Relaxed structures: amorphous SiO2/HfO2 with an oxide layer of 75% Mg and 25% Sm

Each slab has the added oxide between SiO2 below and HfO2 above. Learned potentials melted, quenched and relaxed it. DFT then relaxed only its middle, for up to 12 steps.

A slab (Hf24Mg6O105Si24Sm2), relaxed in r2SCAN:
161
Lattice="10.5 0 0 0 10.5 0 0 0 28" pbc="T T F"
O 7.487 4.775 5.126
O 4.785 4.361 5.236
O 6.222 2.207 5.399
O 2.153 3.563 5.596
O 9.976 4.324 5.56
O 9.567 6.902 5.592
Si 6.265 3.812 5.685
O 1.538 8.068 5.812
O 0.274 1.742 5.885
Si 8.825 5.439 5.889
O 9.984 9.557 5.98
O 6.051 10.086 5.958
O 8.296 1.01 6.052
Si 0.625 3.317 6.13
Si 3.409 4.463 6.118
O 2.889 5.972 6.14
O 4.306 8.141 6.215
Si 10.488 8.053 6.33
Si 6.728 1.001 6.382
Si 9.77 0.587 6.473
Si 2.859 7.511 6.58
Si 5.507 8.925 6.962
O 6.395 3.799 7.305
O 8.242 5.737 7.376
O 6.797 7.999 7.4
O 0.604 3.731 7.684
O 3.838 4.085 7.653
O 6.477 1.127 8.01
O 0.049 7.833 7.981
O 9.853 0.628 8.08
Si 7.15 6.618 8.193
O 2.609 7.785 8.164
Si 5.287 4.387 8.314
O 4.895 9.647 8.28
O 5.663 5.964 8.381
O 1.992 1.65 8.687
Si 1.267 8.234 8.973
Si 5.921 0.093 9.135
Si 0.574 0.825 9.088
Si 1.196 3.114 9.099
O 1.236 9.866 9.419
O 7.817 7.069 9.575
O 7.234 9.76 9.597
O 5.477 3.848 9.861
O 0.091 2.137 9.954
O 1.88 4.162 10.025
O 5.052 0.53 10.402
O 1.256 7.49 10.377
Si 7.724 8.462 10.425
Mg 3.055 0.485 10.552
O 7.715 4.367 11.341
O 6.329 8.14 11.344
O 9.003 8.716 11.262
Si 6.106 4.084 11.358
O 3.245 9.104 11.355
Si 2.136 7.975 11.689
Mg 5.061 9.662 11.876
O 5.51 5.519 12.008
O 2.616 1.456 12.109
Sm 1.479 4.695 12.12
O 2.79 6.569 12.188
O 5.853 2.791 12.311
O 9.946 5.586 12.341
Si 6.216 6.937 12.473
Si 8.461 5.054 12.631
Mg 9.707 7.683 12.684
O 1.082 8.413 12.816
O 7.721 6.534 12.9
O 5.111 0.35 13.46
Si 2.481 2.025 13.601
O 5.346 7.77 13.559
Si 5.36 1.968 13.652
O 1.402 3.203 13.667
Mg 3.631 6.914 13.834
O 8.177 4.099 13.896
O 3.964 2.783 14.014
O 9.413 8.529 14.366
O 2.367 0.913 14.794
Sm 1.069 9.487 14.876
O 6.205 2.183 15.012
O 3.309 5.601 15.101
O 3.169 8.404 15.05
O 7.016 9.704 15.106
Hf 5.043 9.381 15.153
Si 8.57 9.365 15.434
Mg 4.596 4.189 15.546
Si 8.067 4.597 15.471
O 9.615 0.147 15.637
O 9.341 5.594 15.618
O 6.543 5.251 15.666
O 8.105 3.337 16.562
O 1.024 7.918 16.629
Hf 2.84 6.798 16.652
O 5.088 8.032 16.665
O 4.79 0.134 16.767
Mg 2.871 1.326 16.78
O 8.466 8.398 16.785
Hf 6.397 1.615 16.986
O 4.399 2.765 17.066
O 1.308 10.456 17.114
O 1.358 2.493 17.337
O 1.303 5.526 17.264
Hf 9.996 6.607 17.295
Hf 10.163 1.214 17.392
O 4.491 5.536 17.377
Hf 6.284 6.529 17.43
O 8.059 0.589 17.488
O 8.126 5.861 17.737
O 3.031 7.955 18.402
O 6.501 2.793 18.592
Hf 1.071 3.998 18.598
Hf 8.18 4.031 18.631
Hf 1.283 9.101 18.59
Hf 4.708 9.307 18.59
Hf 8.15 9.335 18.642
O 9.746 2.774 18.665
Hf 4.709 3.984 18.673
O 9.981 8.047 18.79
O 6.506 8.051 18.765
O 6.292 0.018 19.109
O 10.038 0.033 19.051
O 6.288 5.236 19.131
O 9.998 5.253 19.08
O 3.032 10.436 19.116
O 2.892 4.635 19.197
O 1.178 4.014 20.765
O 4.68 4.011 20.763
O 8.175 4.013 20.762
O 1.182 9.264 20.769
O 4.675 9.262 20.763
O 8.177 9.262 20.765
O 1.177 1.292 20.961
O 4.675 1.29 20.962
O 8.177 1.289 20.959
O 1.178 6.542 20.959
O 4.678 6.54 20.957
O 8.178 6.541 20.96
Hf 6.425 0.178 21.247
Hf 9.927 0.179 21.25
Hf 2.927 5.428 21.246
Hf 6.427 5.428 21.246
Hf 9.927 5.429 21.247
Hf 2.926 0.177 21.251
Hf 1.177 2.765 22.349
Hf 8.176 2.765 22.347
Hf 4.678 8.014 22.348
Hf 4.677 2.765 22.35
Hf 1.179 8.013 22.352
Hf 8.178 8.014 22.351
O 2.928 4.06 22.721
O 6.427 4.062 22.724
O 9.924 4.061 22.721
O 2.93 9.309 22.727
O 6.425 9.311 22.722
O 9.926 9.31 22.725
O 2.925 1.618 22.776
O 6.427 1.619 22.772
O 9.926 1.62 22.774
O 2.929 6.867 22.772
O 6.428 6.869 22.771
O 9.928 6.868 22.774

A slab (Hf24Mg6O105Si24Sm2), relaxed in r2SCAN:
161
Lattice="10.5 0 0 0 10.5 0 0 0 28" pbc="T T F"
O 8.751 1.072 5.146
O 0.899 1.515 5.263
O 9.747 3.645 5.353
O 7.981 8.925 5.423
O 6.188 0.344 5.623
O 9.071 6.394 5.63
O 3.649 1.097 5.678
Si 9.928 2.061 5.733
Si 7.746 10.481 5.863
O 7.373 4.471 6.002
Si 8.949 4.845 6.135
Si 2.13 1.106 6.261
Si 8.864 7.868 6.305
O 10.311 8.581 6.384
Si 5.07 1.144 6.476
O 5.533 2.681 6.642
O 1.906 10.106 6.838
Si 6.373 3.944 7.153
O 9.815 1.931 7.362
O 2.064 2.247 7.394
O 8.029 0.079 7.469
O 5.334 5.141 7.494
Si 0.784 9.171 7.521
O 9.45 4.824 7.692
O 8.181 7.773 7.79
O 4.922 0.519 7.976
O 1.421 7.861 8.206
Si 9.256 0.728 8.301
O 7.304 3.575 8.446
O 10.433 10.126 8.533
O 3.167 4.187 8.643
Si 4.35 5.271 8.762
O 3.718 6.763 8.841
Si 2.384 2.801 8.858
Si 8.52 4.501 8.946
Si 7.825 7.464 9.352
Si 4.798 1.024 9.518
O 7.894 5.843 9.455
Si 2.367 7.404 9.451
O 3.375 1.793 9.636
O 9.076 1.393 9.743
O 5.995 2.041 9.877
O 1.099 2.645 9.925
O 5.161 5.194 10.149
O 9.381 3.949 10.171
O 6.419 7.456 10.181
O 2.661 8.816 10.22
O 8.948 8.14 10.309
Si 10.031 2.521 10.38
O 1.727 6.453 10.568
O 4.766 10.307 10.585
Si 6.395 5.936 11.116
Si 6.319 2.804 11.283
Si 3.474 9.656 11.317
O 6.87 4.301 11.439
Si 8.622 7.873 11.925
O 2.519 0.193 12.038
O 7.478 1.915 12.002
O 10.075 2.199 11.98
O 7.94 6.362 11.978
O 4.937 2.561 12.07
Mg 1.657 1.805 12.25
O 5.553 6.427 12.514
O 3.891 8.533 12.488
O 7.755 9.047 12.497
Sm 1.647 7.007 12.655
O 9.995 7.504 12.771
Si 8.693 2.225 13.014
O 2.878 3.171 13.305
Mg 9.325 5.551 13.287
O 0.747 4.829 13.354
Si 4.651 7.376 13.417
Si 4.42 2.544 13.577
O 8.502 3.667 13.749
O 8.691 1.005 14.047
O 3.459 6.447 14.023
Mg 7.43 9.948 14.063
O 4.439 1.028 14.15
O 0.832 2.095 14.167
Si 1.452 3.602 14.159
O 1.878 9.19 14.341
O 5.27 3.553 14.519
O 5.176 8.384 14.68
Hf 3.543 9.904 14.942
Sm 0 10.349 14.906
Hf 7.124 4.633 15.092
O 8.46 6.088 15.057
O 8.595 9.055 15.3
Mg 3.828 4.892 15.379
O 1.951 4.027 15.609
O 5.64 5.743 15.801
O 3.015 0.679 16.508
Hf 8.98 7.612 16.531
O 3.47 8.729 16.68
O 0.301 8.876 16.726
O 0.097 1.019 16.814
O 0.223 6.383 16.839
O 7.102 1.192 16.907
O 7.53 3.943 16.892
O 3.411 6.19 16.931
Hf 5.164 7.445 16.855
O 3.79 3.268 17.078
Mg 8.834 2.228 17.187
Hf 1.77 2.503 17.179
O 7.163 7.119 17.256
Hf 1.826 7.609 17.314
Mg 5.589 2.454 17.444
O 10.341 3.458 17.363
O 5.503 9.218 17.924
O 8.747 9.127 18.171
Hf 3.571 10.297 18.311
Hf 0.208 5.072 18.4
Hf 6.994 5.352 18.387
Hf 0.035 10.223 18.371
Hf 7.121 10.387 18.376
Hf 3.729 4.792 18.467
O 1.918 3.881 18.662
O 5.575 3.965 18.711
O 1.881 9.108 18.685
O 1.903 1.163 18.819
O 8.895 5.961 18.846
O 5.229 6.465 18.776
O 5.218 1.064 18.859
O 8.897 1.121 18.903
O 1.813 6.402 18.92
O 0.102 5.199 20.523
O 3.594 5.192 20.52
O 7.095 5.193 20.518
O 0.095 10.449 20.518
O 3.596 10.444 20.515
O 7.1 10.442 20.516
O 0.097 2.477 20.709
O 3.597 2.47 20.712
O 7.099 2.469 20.712
O 0.099 7.725 20.712
O 3.597 7.719 20.714
O 7.099 7.719 20.712
Hf 1.845 1.358 20.998
Hf 5.347 1.356 20.999
Hf 8.849 1.357 21.001
Hf 1.847 6.606 21.006
Hf 5.347 6.606 21.003
Hf 8.849 6.608 21.002
Hf 0.098 3.943 22.104
Hf 3.596 3.941 22.103
Hf 7.098 3.941 22.101
Hf 0.098 9.195 22.102
Hf 3.598 9.192 22.1
Hf 7.099 9.192 22.101
O 1.845 2.793 22.527
O 5.348 2.793 22.526
O 8.849 2.793 22.529
O 1.848 5.236 22.483
O 5.346 5.234 22.476
O 8.845 5.235 22.473
O 1.848 8.046 22.53
O 5.348 8.044 22.526
O 8.849 8.044 22.529
O 1.846 10.487 22.47
O 5.347 10.485 22.472
O 8.846 10.485 22.476

A slab (Hf24Mg6O105Si24Sm2), relaxed in r2SCAN:
161
Lattice="10.5 0 0 0 10.5 0 0 0 29" pbc="T T F"
O 8.5 3.417 5.187
O 6.526 1.433 5.705
Si 7.221 2.867 6.106
O 3.839 0.305 6.275
O 5.876 3.805 6.319
Si 9.366 3.855 6.576
Si 5.399 0.698 6.671
O 9.153 5.465 6.729
O 0.466 3.497 6.796
O 6.089 9.77 6.939
O 1.533 9.385 7.126
Si 2.679 0.043 7.423
O 3.312 3.668 7.42
O 8.234 2.994 7.459
O 7.688 7.738 7.517
Si 4.943 3.433 7.63
O 1.906 1.447 7.654
Si 1.785 3.06 7.721
Si 8.811 6.591 7.849
O 5.182 1.82 7.862
O 10.291 7.312 8.042
Si 6.584 8.789 8.107
Si 1.046 8.331 8.305
O 2.461 7.602 8.748
O 5.242 8.067 8.729
O 5.672 4.279 8.81
O 3.459 9.999 8.769
O 8.081 5.749 9.047
O 1.367 3.552 9.218
O 7.314 9.8 9.155
Si 3.756 8.474 9.3
O 0.505 9.265 9.519
O 7.156 2.076 9.701
Si 7.529 0.554 10.134
Si 6.456 3.477 10.054
O 9.096 0.576 10.405
O 0.982 1.091 10.635
Si 1.446 2.663 10.627
Si 10.494 10.31 10.616
Si 7.932 6.097 10.653
O 3.716 8.542 10.928
O 7.343 4.545 10.952
O 2.958 2.514 11.123
O 3.305 5.433 11.121
O 9.368 6.728 11.092
O 5.368 3.172 11.211
O 6.645 0.168 11.399
O 6.851 7.012 11.421
O 0.576 3.512 11.694
O 1.22 7.174 11.859
O 10.226 9.315 11.896
Si 4.144 2.604 12.192
Si 2.349 6.072 12.171
Si 10.204 7.675 12.159
Sm 5.355 5.307 12.334
Si 3.709 8.645 12.554
O 4.548 1.115 12.662
Si 5.808 0.146 12.751
O 5.234 9.118 12.971
O 3.48 7.04 13.076
O 2.599 9.609 13.214
Si 0.824 3.693 13.304
O 4.159 3.676 13.356
O 1.716 5.132 13.395
Mg 7.486 7.611 13.47
O 9.545 7.466 13.607
O 7.107 5.619 13.755
O 6.892 0.543 13.878
O 1.532 2.402 13.961
O 9.919 3.736 14.086
Sm 10.074 1.267 14.859
Si 2.382 9.759 14.898
Mg 2.557 6.605 14.97
O 8.063 9.005 14.966
O 0.718 9.584 15.11
O 6.001 7.327 15.17
Si 6.783 5.876 15.319
O 3.22 8.431 15.327
Si 7.08 10.272 15.317
O 2.967 0.592 15.575
Mg 9.928 4.96 15.583
O 0.75 6.672 15.679
Mg 2.365 2.51 15.829
O 5.72 4.851 15.926
Hf 9.805 8.069 15.884
O 5.601 10.048 15.915
O 8.235 6.215 16.066
O 8.065 0.739 16.192
O 0.621 1.658 16.602
O 1.229 4.196 16.584
O 3.45 6.249 16.688
Hf 4.878 8.128 16.671
O 9.016 3.876 17.025
Mg 4.32 0.706 17.214
O 3.877 2.828 17.38
O 9.616 9.33 17.594
Hf 4.688 4.876 17.673
O 9.982 6.904 17.715
O 3.645 9.285 17.677
Hf 1.508 5.919 17.786
Hf 0.043 3.007 17.94
O 6.697 9.005 17.883
Hf 8.004 0.155 18.212
O 6.646 4.486 18.281
O 5.354 6.83 18.337
Hf 8.609 5.343 18.404
O 6.398 1.312 18.578
O 2.87 4.793 18.797
O 9.19 1.632 18.899
O 0.087 4.876 18.92
O 1.6 7.675 18.957
O 3.374 0.803 19.137
Hf 10.062 8.258 19.297
Hf 3.161 2.736 19.393
Hf 6.487 8 19.539
Hf 2.944 9.324 19.459
O 1.222 2.528 19.575
Hf 6.723 2.989 19.579
O 8.272 7.006 19.569
O 4.887 3.721 20.018
O 8.351 9.543 19.994
O 8.319 4.106 20.093
O 4.846 9.123 20.142
O 0.98 9.845 20.067
Mg 10.496 1.186 20.27
O 3.043 2.813 21.71
O 6.54 2.817 21.712
O 10.046 2.82 21.708
O 3.045 8.065 21.701
O 6.544 8.068 21.705
O 10.044 8.07 21.709
O 3.046 0.091 21.903
O 6.546 0.096 21.898
O 10.046 0.096 21.895
O 3.044 5.339 21.897
O 6.546 5.343 21.9
O 10.043 5.347 21.906
Hf 1.291 4.228 22.192
Hf 4.794 4.224 22.191
Hf 8.295 4.23 22.193
Hf 1.295 9.479 22.187
Hf 4.796 9.478 22.187
Hf 8.296 9.479 22.188
Hf 3.045 1.562 23.294
Hf 6.546 1.561 23.293
Hf 10.046 1.563 23.29
Hf 3.046 6.812 23.285
Hf 6.545 6.815 23.288
Hf 10.045 6.817 23.294
O 1.293 0.413 23.716
O 4.798 0.415 23.715
O 8.296 0.414 23.716
O 1.291 2.855 23.666
O 4.79 2.857 23.67
O 8.297 2.855 23.663
O 1.297 5.666 23.717
O 4.795 5.665 23.711
O 8.293 5.667 23.722
O 1.297 8.107 23.66
O 4.794 8.107 23.659
O 8.294 8.109 23.661

A slab (Hf24Mg6O105Si24Sm2), relaxed in r2SCAN:
161
Lattice="10.5 0 0 0 10.5 0 0 0 28" pbc="T T F"
O 8.848 3.365 5.139
O 1.021 2.878 5.159
O 9.662 0.844 5.29
O 3.728 3.622 5.325
O 1.872 5.429 5.346
O 8.934 8.699 5.287
O 8.555 5.945 5.369
O 5.6 1.878 5.627
O 6.349 4.383 5.621
Si 10.038 2.383 5.679
Si 2.183 3.877 5.755
Si 7.954 4.515 5.885
O 3.03 7.819 5.973
Si 8.817 10.15 6.021
Si 5.149 3.364 6.073
Si 9.135 7.288 6.088
O 4.617 9.996 6.142
O 7.244 10.468 6.138
Si 1.817 6.752 6.301
O 0.26 7.228 6.266
Si 5.798 0.552 6.518
Si 4.233 8.568 6.808
O 5.679 7.827 7.003
O 10.024 2.492 7.307
O 2.139 3.711 7.375
O 8.223 7.359 7.447
O 8.171 4.303 7.501
O 9.385 9.998 7.523
O 4.959 3.397 7.701
O 2.187 6.271 7.813
O 5.723 0.973 8.1
Si 9.48 3.697 8.249
Si 6.803 7.678 8.172
O 3.749 8.803 8.322
O 1.15 9.013 8.32
O 0.044 4.913 8.351
Si 1.66 4.864 8.408
Si 10.202 9.527 8.804
Si 5.2 2.331 8.884
O 6.421 6.267 8.965
O 6.86 8.92 9.125
Si 2.501 8.971 9.284
O 10.159 0.442 9.607
O 3.827 2.473 9.807
O 9.301 3.089 9.803
O 9.73 8.371 9.822
O 2.084 4.508 9.885
O 6.34 2.712 9.991
O 2.784 10.362 10.105
O 4.572 4.915 10.408
Si 5.879 5.858 10.41
O 2.665 7.769 10.386
Si 9.529 1.544 10.566
Si 3.378 3.852 10.608
Mg 6.533 9.382 10.881
O 5.347 0.56 10.983
O 8.008 1.151 11.065
O 5.342 7.285 11.127
Si 6.495 1.772 11.331
Si 3.742 0.157 11.384
Mg 8.929 4.65 11.359
O 6.998 5.264 11.407
Si 9.616 7.976 11.392
O 9.447 6.429 11.637
Si 3.766 7.667 11.593
O 0.119 1.677 11.72
O 8.206 8.806 11.852
O 2.846 3.611 12.096
O 4.073 9.201 12.085
O 0.226 8.607 12.369
O 3.068 1.02 12.534
O 3.365 6.667 12.726
O 6.206 2.444 12.751
O 10.043 3.858 12.839
Hf 1.377 2.557 12.948
Mg 6.733 6.196 13.099
O 6.787 0.002 13.153
Si 7.744 9.249 13.372
O 6.89 7.97 13.857
Mg 3.169 0.028 14.34
Hf 0.388 8.454 14.362
O 8.98 9.489 14.397
Hf 9.995 4.863 14.497
O 8.002 5.4 14.471
O 0.587 6.494 14.543
O 1.629 1.396 14.605
Hf 6.038 1.393 14.559
O 1.446 3.949 14.647
O 5.473 5.739 14.623
O 2.188 8.904 14.568
Sm 2.913 6.013 14.729
O 5.039 10.228 15.138
O 4.251 2.119 15.314
Si 6.71 5.13 15.534
O 7.752 1.025 15.586
Sm 5.662 8.103 15.713
O 6.798 3.503 15.801
Hf 2.489 2.598 15.99
O 9.533 4.128 16.367
O 3.447 4.48 16.392
O 3.591 7.548 16.382
O 10.192 8.499 16.367
Hf 8.779 9.865 16.553
O 9.928 1.125 16.917
O 6.708 6.075 16.857
Hf 8.147 2.473 16.979
O 7.248 8.784 17.166
O 2.616 1.084 17.386
O 6.576 1.545 17.82
O 1.436 3.428 17.836
O 1.452 6.16 18.103
Hf 4.72 1.137 18.172
Hf 3.047 4.695 18.249
Hf 10.35 4.652 18.162
Hf 3.09 8.065 18.165
Hf 0.727 0.607 18.324
Mg 7.467 7.183 18.264
Mg 0.037 7.929 18.29
O 1.516 9.295 18.283
O 9.194 3.023 18.703
O 9.242 6.371 18.66
O 4.234 9.689 18.659
O 9.504 9.801 18.658
O 4.042 2.919 18.758
O 4.034 6.367 18.791
O 0.174 1.058 20.347
O 0.174 8.058 20.348
O 5.427 1.06 20.366
O 0.174 4.553 20.35
O 5.425 4.559 20.365
O 5.427 8.054 20.365
O 8.145 1.054 20.55
O 8.145 4.555 20.544
O 8.146 8.053 20.541
O 2.898 1.056 20.553
O 2.9 4.553 20.556
O 2.901 8.058 20.555
Hf 9.263 2.805 20.828
Hf 4.017 6.306 20.849
Hf 9.265 6.304 20.828
Hf 4.015 9.807 20.848
Hf 9.263 9.804 20.827
Hf 4.016 2.804 20.852
Hf 1.422 1.054 21.936
Hf 6.681 1.053 21.948
Hf 1.426 4.552 21.938
Hf 6.682 4.554 21.945
Hf 1.426 8.055 21.936
Hf 6.683 8.052 21.943
O 0.132 2.804 22.303
O 5.387 2.808 22.325
O 0.133 6.305 22.303
O 5.386 6.306 22.325
O 0.13 9.81 22.302
O 5.386 9.807 22.32
O 2.574 2.802 22.373
O 7.83 2.805 22.361
O 2.572 6.304 22.365
O 7.83 6.304 22.359
O 2.571 9.805 22.369
O 7.829 9.799 22.361

A slab (Hf24Mg6O105Si24Sm2), relaxed in r2SCAN:
161
Lattice="10.5 0 0 0 10.5 0 0 0 29" pbc="T T F"
O 0.058 4.29 5.436
O 0.013 8.662 5.428
O 9.067 2.102 5.545
O 8.322 10.027 5.507
O 1.52 6.485 5.679
O 8.272 7.332 5.702
O 6.614 1.457 5.826
O 2.605 4.09 5.801
O 2.578 8.879 5.768
O 8.034 4.657 5.898
Si 9.26 3.594 6.105
Si 9.034 8.709 6.078
Si 8.101 0.973 6.181
Si 1.323 4.971 6.176
Si 1.286 8.006 6.156
O 4.821 10.1 6.191
O 4.25 2.17 6.285
O 4.728 7.453 6.322
O 4.949 4.838 6.624
Si 3.943 8.838 6.618
Si 5.319 1.043 6.681
Si 3.852 3.66 6.713
Si 8.076 6.075 6.705
Si 5.199 6.271 7.328
O 6.773 6.34 7.589
O 9.481 3.463 7.722
O 9.126 8.83 7.702
O 8.233 0.871 7.804
O 1.112 4.947 7.804
O 9.29 6.03 7.787
O 1.049 8.034 7.769
O 3.565 8.89 8.197
O 5.707 0.946 8.271
O 3.523 3.583 8.274
Si 10.117 4.784 8.426
Si 10.39 8.672 8.705
O 4.507 6.543 8.775
Si 7.152 0.854 9.023
O 1.491 1.993 9.05
O 0.452 10.115 9.085
Si 3.649 7.861 9.44
Si 2.766 2.951 9.569
Si 0.766 0.881 10.006
O 7.426 2.124 10.032
O 9.845 4.739 9.98
O 10.016 7.811 10.005
O 7.225 10.058 9.962
O 2.565 6.909 10.198
Mg 5.893 5.966 10.271
O 2.095 4.239 10.355
O 6.786 7.545 10.377
O 3.897 2.308 10.5
O 9.862 1.367 10.622
O 4.242 8.851 10.558
O 7.166 4.698 10.805
Si 2.857 5.49 11.018
Si 7.092 8.888 11.082
O 1.714 0.443 11.21
Si 8.732 4.814 11.174
O 4.42 5.118 11.215
Si 8.555 1.961 11.315
Si 9.712 7.667 11.599
Sm 5.607 3.004 11.665
O 9.14 6.188 11.934
O 8.944 3.408 11.972
O 8.529 8.793 11.952
Si 4.32 9.233 12.148
O 5.989 9.261 12.313
O 7.689 1.157 12.357
O 0.628 7.937 12.358
O 2.253 5.77 12.533
O 3.764 0.159 12.657
Si 2.212 0.796 12.73
O 3.382 8.101 12.843
O 2.171 2.357 13.106
Si 1.969 7.308 13.105
Mg 7.684 10.163 13.633
O 1.203 0.153 13.803
O 5.117 3.312 13.811
Mg 3.123 3.843 13.831
O 1.606 7.369 14.648
Mg 0.695 2.087 14.745
Mg 0.535 9.201 14.863
O 6.823 0.76 14.959
O 9.53 6.502 15.044
O 9.011 9.403 14.963
O 1.792 4.309 15.153
Hf 6.266 2.558 15.425
O 9.374 2.171 15.56
O 6.755 7.262 15.746
Hf 0.676 5.852 15.909
Mg 8.392 0.447 16.202
O 1.853 1.736 16.233
O 7.292 4.156 16.267
Hf 8.625 7.811 16.262
O 4.726 2.349 16.591
O 1.09 9.363 16.711
Hf 6.395 5.854 17.01
Sm 2.668 3.589 17.204
O 4.562 4.961 17.275
O 2.25 6.212 17.316
O 10.356 7.19 17.33
O 7.224 1.802 17.403
Hf 8.952 3.019 17.396
O 10.428 4.51 17.373
Hf 1.893 0.436 17.658
O 8.56 9.494 17.658
O 8.032 6.495 17.924
O 3.322 9.326 17.892
O 10.122 1.36 18.011
Hf 1.646 7.895 18.165
Hf 5.389 1.873 18.458
O 3.313 1.575 18.64
O 5.461 7.075 18.557
Hf 9.575 5.765 18.999
Hf 4.085 5.587 19.135
Hf 9.501 10.341 19.137
O 5.914 0.065 19.248
O 8.526 3.989 19.178
Hf 4.737 8.877 19.172
O 5.695 3.616 19.345
O 1.012 9.985 19.344
O 2.584 4.257 19.47
O 0.503 7.158 19.665
O 3.098 7.247 19.765
O 8.503 1.155 20.365
O 0.579 1.816 20.68
O 3.607 9.648 20.668
O 0.2 5 20.768
O 8.513 6.17 20.83
O 5.097 5.385 20.946
O 8.685 9.001 20.886
O 6.001 8.759 21.027
Hf 1.89 0.208 21.227
Hf 1.604 3.553 21.192
Hf 6.588 3.866 21.212
Hf 7.03 0.105 21.295
O 5.893 1.944 21.367
Hf 1.496 6.815 21.449
O 1.038 8.784 21.563
O 2.917 2.104 21.719
Hf 7.168 7.288 21.974
Hf 9.588 1.789 22.137
O 2.532 5.01 22.198
O 8.221 3.285 22.259
Hf 9.376 5.097 22.355
Hf 4.376 8.924 22.43
Hf 9.761 9.068 22.596
O 0.409 0.34 22.748
O 7.098 5.36 22.661
O 3.079 7.338 22.656
O 8.41 0.246 22.803
Hf 4.503 1.695 22.8
O 0.184 3.478 22.78
Hf 4.386 5.598 22.761
O 10.46 6.757 22.84
O 5.694 0.005 22.92
O 3.181 10.487 22.96
O 5.465 7.31 23.194
O 4.834 3.645 23.275
O 8.227 8.046 23.367

A slab (Hf24Mg6O105Si24Sm2), relaxed in r2SCAN:
161
Lattice="10.5 0 0 0 10.5 0 0 0 28" pbc="T T F"
O 4.976 3.59 5.184
O 7.311 4.863 5.235
O 5.118 6.359 5.244
O 6.064 8.851 5.296
O 5.819 0.955 5.385
O 8.28 0.032 5.516
O 8.697 2.614 5.49
O 0.345 1.408 5.562
O 3.318 1.573 5.662
Si 5.746 4.946 5.7
Si 4.845 2.131 5.936
O 3.46 8.271 5.899
Si 6.719 10.214 5.921
Si 8.514 4.124 6.048
O 9.864 5.05 5.993
Si 5.002 7.804 5.974
Si 9.296 1.217 6.066
Si 1.825 1.175 6.24
O 1.703 10.051 6.246
O 1.164 7.209 6.451
Si 2.095 8.552 6.726
Si 0.31 5.913 7.025
O 5.679 4.941 7.333
O 5.481 2.404 7.446
O 1.847 2.175 7.528
O 7.958 3.794 7.544
O 5.318 7.782 7.574
O 6.62 9.999 7.558
O 9.252 0.925 7.695
O 1.253 4.799 7.757
Si 6.4 3.652 8.017
O 9.771 6.56 8.05
O 2.117 8.838 8.324
Si 1.799 3.466 8.507
Si 5.643 9.071 8.507
O 8.858 8.914 8.725
O 4.357 10.012 8.825
O 3.315 3.897 8.916
Si 9.063 0.037 9.079
Si 9.574 7.572 9.304
O 6.031 3.749 9.57
O 0.865 3.187 9.781
Si 2.075 8.198 9.815
O 7.715 0.666 9.873
Si 4.459 3.775 10.033
O 0.509 7.899 10.038
O 5.766 8.667 10.098
O 10.168 0.033 10.207
O 2.926 6.853 10.232
Si 4.377 9.698 10.453
O 8.808 2.929 10.641
O 8.71 7.021 10.569
O 4.15 2.383 10.764
O 2.859 9.249 10.792
Si 10.304 3.467 10.956
O 4.422 4.949 11.141
Si 7.99 1.622 11.159
O 10.197 5.045 11.236
Mg 6.844 7.558 11.501
O 4.835 0.145 11.639
Si 3.792 6.403 11.564
Mg 9.789 9.265 11.795
O 6.596 2.04 11.906
Si 4.991 1.722 11.972
Si 9.349 6.156 12.122
O 4.935 7.354 12.172
O 0.357 2.696 12.297
O 7.79 9.045 12.32
O 8.856 1.03 12.411
O 7.762 6.096 12.59
O 10.37 7.38 12.595
O 0.676 10.422 12.744
O 2.916 5.975 12.868
Si 10.358 1.299 12.998
O 4.486 2.421 13.329
Mg 3.603 4.184 13.559
O 9.722 5.318 13.741
Hf 1.09 6.314 14.021
Hf 7.425 9.4 14.172
O 5.388 10.046 14.244
O 2.171 8.04 14.302
O 5.786 4.957 14.398
O 1.833 4.41 14.475
O 10.417 1.576 14.586
Hf 7.635 5.676 14.623
O 9.43 9.424 14.615
Hf 1.149 9.678 14.602
Mg 10.377 3.593 14.714
Sm 4.513 7.317 14.712
O 2.795 0.226 14.768
Sm 6.256 2.526 14.919
O 6.854 7.554 14.854
O 7.635 0.799 14.99
O 8.201 3.713 15.229
Si 4.28 0.02 15.348
O 0.587 6.61 15.906
Hf 9.137 0.311 16.234
O 4.681 1.385 16.168
O 3.761 5.939 16.338
O 4.343 9.184 16.326
Mg 2.171 4.575 16.404
O 0.539 9.914 16.532
O 0.206 3.999 16.603
O 8.459 5.751 16.839
O 6.378 3.115 17.209
O 8.004 9.656 17.227
O 9.308 2.05 17.264
Hf 8.268 3.768 17.273
O 2.533 2.899 17.514
Hf 10.425 6.049 17.669
O 2.671 0.24 18.136
Hf 4.46 2.48 18.062
Hf 0.607 2.671 18.187
O 1.788 5.485 18.173
Hf 4.205 9.491 18.332
Hf 3.654 6.2 18.353
O 2.583 8.108 18.367
Hf 1.154 9.55 18.388
O 10.161 7.872 18.727
O 9.918 4.236 18.848
O 4.63 4.375 18.808
O 5.083 7.705 18.848
Mg 8.305 8.728 18.789
O 0.147 0.775 18.917
O 5.134 0.759 18.882
O 3.628 2.541 20.509
O 8.879 2.537 20.508
O 3.63 6.034 20.503
O 8.878 6.039 20.503
O 8.876 9.549 20.499
O 3.628 9.55 20.501
O 0.903 2.539 20.707
O 6.154 2.536 20.697
O 0.9 6.036 20.7
O 6.152 6.032 20.704
O 0.901 9.541 20.697
O 6.15 9.536 20.7
Hf 5.035 0.786 20.989
Hf 10.285 0.789 20.992
Hf 5.035 4.283 20.994
Hf 10.287 4.286 20.995
Hf 5.041 7.784 20.99
Hf 10.288 7.789 20.987
Hf 2.372 2.538 22.094
Hf 7.618 2.534 22.09
Hf 2.373 6.036 22.086
Hf 7.623 6.033 22.089
Hf 2.372 9.541 22.084
Hf 7.623 9.538 22.086
O 1.219 0.786 22.518
O 3.661 0.789 22.463
O 6.468 0.786 22.515
O 8.91 0.786 22.464
O 1.222 4.29 22.521
O 3.663 4.288 22.467
O 6.471 4.282 22.519
O 8.91 4.288 22.463
O 1.226 7.789 22.509
O 3.665 7.79 22.456
O 6.476 7.784 22.515
O 8.915 7.79 22.456
